Relaxed point defects in Li3Ga4AsTe6 (R3)

Each is one defect in a periodic cell, named by the atoms that it adds and removes. Nearby atoms may have rearranged, and its site needn't be the most stable one. Unless it was free, the lattice is the bulk crystal's, which may come from another functional.

Te in place of one As atom (As7Ga32Li24Te49, charge +1), relaxed in r2SCAN:
112
Lattice="11.3622 -6.56 -7.1162 -11.3622 -6.56 -7.1162 0 13.12 -7.1162" pbc="T T T"
Ga -0.001 0 -21.301
Te 0.003 0 -18.573
Ga -0.882 -2.548 -17.808
Ga 2.651 0.508 -17.809
Ga -1.764 2.038 -17.807
Ga -0.001 -6.616 -17.493
Ga -5.729 3.309 -17.494
Ga 5.731 3.307 -17.493
Te -0.819 -2.414 -15.208
Te 2.502 0.499 -15.209
Te -1.681 1.916 -15.208
Te 1.578 4.757 -15.05
As 0.002 -6.563 -15.015
Te 3.332 -3.745 -15.05
Te -4.907 -1.014 -15.05
As -5.683 3.279 -15.016
As 5.684 3.283 -15.015
Ga -0.81 -8.856 -14.345
Ga 2.397 -6.081 -14.318
Ga -1.628 -4.762 -14.289
Ga -6.464 0.963 -14.32
Ga 4.939 0.971 -14.289
Ga 8.076 3.724 -14.346
Ga -3.31 3.79 -14.288
Ga -7.265 5.127 -14.347
Ga 4.068 5.117 -14.319
Li 1.645 -1.854 -14.202
Li -2.427 -0.493 -14.201
Li 0.787 2.351 -14.2
Ga -5.686 -3.283 -13.937
Ga 5.686 -3.283 -13.936
Ga 0 6.566 -13.936
Te -0.798 -8.884 -11.696
Te 2.472 -6.068 -11.684
Te -1.662 -4.67 -11.664
Te -6.488 0.893 -11.685
Te 4.874 0.896 -11.663
Te -3.212 3.772 -11.662
Te 8.093 3.75 -11.697
Te -7.295 5.131 -11.698
Te 4.019 5.171 -11.685
Te 3.373 -10.265 -11.501
Te -4.916 -7.566 -11.496
As -5.678 -3.277 -11.459
As 5.677 -3.279 -11.458
Te 1.576 -1.805 -11.499
Te -2.351 -0.464 -11.5
Te 9.011 -0.477 -11.494
Te -10.571 2.212 -11.495
Te 0.776 2.266 -11.499
As 0.003 6.555 -11.458
Te -4.094 8.04 -11.494
Te 7.204 8.049 -11.495
Ga -6.469 -5.582 -10.775
Ga 4.9 -5.586 -10.766
Ga -3.291 -2.796 -10.759
Ga 8.068 -2.814 -10.773
Ga 4.065 -1.453 -10.76
Ga -7.286 -1.45 -10.764
Ga -0.774 4.247 -10.76
Ga 2.389 7.033 -10.764
Ga -1.599 8.39 -10.773
Li 1.647 -8.395 -10.629
Li -2.44 -7.028 -10.629
Li 0.787 -4.219 -10.642
Li -4.045 1.428 -10.641
Li 7.31 1.4 -10.629
Li -8.087 2.773 -10.627
Li 3.262 2.791 -10.641
Li -4.867 5.628 -10.629
Li 6.448 5.618 -10.627
Ga -0.001 -0.001 -10.38
Te -6.485 -5.656 -8.133
Te 4.87 -5.668 -8.13
Te -3.212 -2.78 -8.125
Te 8.14 -2.789 -8.132
Te -7.342 -1.382 -8.13
Te 4.014 -1.394 -8.126
Te -0.801 4.171 -8.125
Te 2.475 7.049 -8.129
Te -1.653 8.44 -8.132
Te 8.954 -7.024 -7.963
Te -10.559 -4.243 -7.961
Te 1.605 11.265 -7.963
Te -2.357 -7.016 -7.929
Te 0.771 -4.289 -7.937
As 0 -0.001 -7.901
Te -4.098 1.478 -7.936
Te 7.256 1.467 -7.929
Te 3.329 2.809 -7.937
Te -4.896 5.549 -7.93
Ga -0.782 -2.308 -7.208
Ga 2.389 0.474 -7.207
Ga -1.607 1.831 -7.207
Li -4.044 -5.113 -7.084
Li 7.295 -5.108 -7.084
Li -8.067 -3.76 -7.089
Li 3.261 -3.774 -7.097
Li -4.897 -0.935 -7.096
Li 6.452 -0.947 -7.085
Li 1.64 4.709 -7.096
Li -2.404 6.06 -7.083
Li 0.779 8.868 -7.083
Te -0.811 -2.387 -4.569
Te 2.469 0.489 -4.569
Te -1.658 1.892 -4.569
Te 3.308 -3.748 -4.393
Te -4.895 -0.991 -4.393
Te 1.591 4.736 -4.392
Li 1.632 -1.849 -3.556
Li -2.413 -0.488 -3.555
Li 0.786 2.336 -3.553

Ga in place of one As atom (As7Ga33Li24Te48, charge -2), relaxed in r2SCAN:
112
Lattice="11.3622 -6.56 -7.1162 -11.3622 -6.56 -7.1162 0 13.12 -7.1162" pbc="T T T"
Ga 0.005 0 -20.994
Ga 0.002 0 -18.572
Ga -0.75 -2.235 -17.931
Ga 2.314 0.471 -17.936
Ga -1.554 1.772 -17.93
Ga 0.027 -6.567 -17.517
Ga -5.695 3.267 -17.515
Ga 5.679 3.309 -17.516
Te 2.529 0.508 -15.251
Te -0.818 -2.441 -15.248
Te -1.696 1.937 -15.248
Te 3.323 -3.736 -15.084
Te -4.892 -1.001 -15.082
Te 1.584 4.744 -15.078
As -0.005 -6.575 -15.034
As -5.683 3.3 -15.033
As 5.704 3.279 -15.034
Ga -0.757 -8.887 -14.32
Ga 2.377 -6.077 -14.341
Ga -1.59 -4.73 -14.307
Li 1.62 -1.817 -14.251
Li -2.374 -0.484 -14.254
Ga -6.445 0.989 -14.341
Ga 4.896 0.986 -14.306
Ga -3.292 3.751 -14.305
Ga 8.085 3.783 -14.325
Ga -7.313 5.107 -14.321
Ga 4.084 5.095 -14.34
Li 0.775 2.308 -14.25
Ga -5.665 -3.27 -13.966
Ga 5.673 -3.27 -13.966
Ga 0.006 6.551 -13.964
Te -0.864 -8.889 -11.705
Te 2.465 -6.062 -11.697
Te -1.685 -4.686 -11.66
Te -6.481 0.909 -11.697
Te 4.905 0.881 -11.658
Te 8.139 3.697 -11.71
Te -3.209 3.809 -11.658
Te -7.262 5.2 -11.706
Te 4.03 5.163 -11.697
Te 3.369 -10.295 -11.491
Te -4.935 -7.56 -11.506
As -5.68 -3.27 -11.482
As 5.682 -3.283 -11.482
Te 1.578 -1.813 -11.526
Te -2.353 -0.454 -11.53
Te 9.023 -0.493 -11.506
Te -10.604 2.237 -11.495
Te 0.788 2.274 -11.527
As 0.013 6.562 -11.48
Te -4.077 8.064 -11.506
Te 7.245 8.072 -11.492
Ga -6.47 -5.576 -10.763
Ga 4.898 -5.592 -10.786
Ga -3.287 -2.795 -10.789
Ga 8.073 -2.815 -10.762
Ga 4.071 -1.452 -10.787
Ga -7.288 -1.435 -10.787
Ga -0.772 4.252 -10.787
Ga 2.406 7.035 -10.785
Ga -1.591 8.399 -10.764
Li 1.607 -8.425 -10.692
Li 0.771 -4.221 -10.671
Li -4.035 1.45 -10.673
Li -8.102 2.836 -10.697
Li 3.279 2.779 -10.671
Li 6.51 5.609 -10.695
Li -2.456 -7.042 -10.627
Li 7.337 1.395 -10.63
Li -4.866 5.659 -10.629
Ga 0.004 0.003 -10.422
Te -7.35 -1.382 -8.151
Te 4.88 -5.675 -8.149
Te -6.5 -5.643 -8.135
Te -3.208 -2.761 -8.147
Te 8.148 -2.808 -8.134
Te 4.007 -1.401 -8.145
Te -0.784 4.168 -8.144
Te 2.485 7.06 -8.149
Te -1.633 8.453 -8.136
Te 9.022 -7.055 -8.027
Te -10.611 -4.279 -8.022
Te 0.779 -4.292 -7.966
Te -4.102 1.481 -7.966
Te 3.339 2.818 -7.966
Te 1.606 11.333 -8.023
Te -2.366 -7.01 -7.918
As 0.004 0.003 -7.936
Te 7.266 1.456 -7.919
Te -4.887 5.565 -7.92
Ga -0.772 -2.31 -7.232
Ga 2.396 0.484 -7.233
Ga -1.61 1.831 -7.232
Li 7.347 -5.179 -7.09
Li -4.057 -5.095 -7.097
Li -8.149 -3.761 -7.087
Li 3.271 -3.789 -7.112
Li 6.455 -0.965 -7.096
Li -4.911 -0.929 -7.114
Li 1.658 4.724 -7.111
Li -2.383 6.071 -7.095
Li 0.821 8.943 -7.09
Te -0.794 -2.377 -4.6
Te 2.465 0.497 -4.601
Te -1.656 1.884 -4.599
Te 3.313 -3.752 -4.416
Te -4.899 -0.985 -4.417
Te 1.6 4.74 -4.413
Li 1.652 -1.848 -3.573
Li -2.417 -0.498 -3.577
Li 0.784 2.347 -3.572
